Relaxed crystal structures

CoNiSi (Pnma), relaxed in r2SCAN:
{"group": "Pnma", "cell": {"a": 4.907, "b": 3.7, "c": 7.031}, "sites": [["Co", "4c", 0.0405, 0.25, 0.2119], ["Ni", "4c", 0.1727, 0.25, 0.561], ["Si", "4c", 0.2077, 0.25, 0.8875]]}

UCoNi (Imma), relaxed in r2SCAN:
{"group": "Imma", "cell": {"a": 4.844, "b": 5.007, "c": 6.961}, "sites": [["U", "4e", 0, 0.25, 0.6307], ["Co", "4a", 0, 0, 0], ["Ni", "4c", 0.25, 0.25, 0.25]]}

Fe2Co5Ni5 (C2/m), relaxed in r2SCAN:
{"group": "C2/m", "cell": {"a": 10.16, "b": 3.584, "c": 7.889, "beta": 114.97}, "sites": [["Fe", "4i", 0.0851, 0, 0.7492], ["Co", "2a", 0, 0, 0], ["Co", "4i", 0.1703, 0, 0.4947], ["Co", "4i", 0.2458, 0, 0.246], ["Ni", "2d", 0, 0.5, 0.5], ["Ni", "4i", 0.3351, 0, 1.0015], ["Ni", "4i", 0.4155, 0, 0.7503]]}

Fe2Co5Ni5 (P4/mmm), relaxed in r2SCAN:
{"group": "P4/mmm", "cell": {"a": 3.505, "c": 10.596}, "sites": [["Fe", "2f", 0, 0.5, 0], ["Ni", "2g", 0, 0, 0.1707], ["Ni", "2h", 0.5, 0.5, 0.1711], ["Co", "4i", 0, 0.5, 0.3355], ["Co", "1b", 0, 0, 0.5], ["Ni", "1d", 0.5, 0.5, 0.5]]}

Hf2Co3Ni4 (C2/m), relaxed in r2SCAN:
{"group": "C2/m", "cell": {"a": 4.615, "b": 8.086, "c": 6.304, "beta": 105.83}, "sites": [["Hf", "4i", 0.3959, 0, 0.7297], ["Co", "2a", 0, 0, 0], ["Co", "4e", 0.25, 0.25, 0], ["Ni", "8j", 0.127, 0.1658, 0.3467]]}
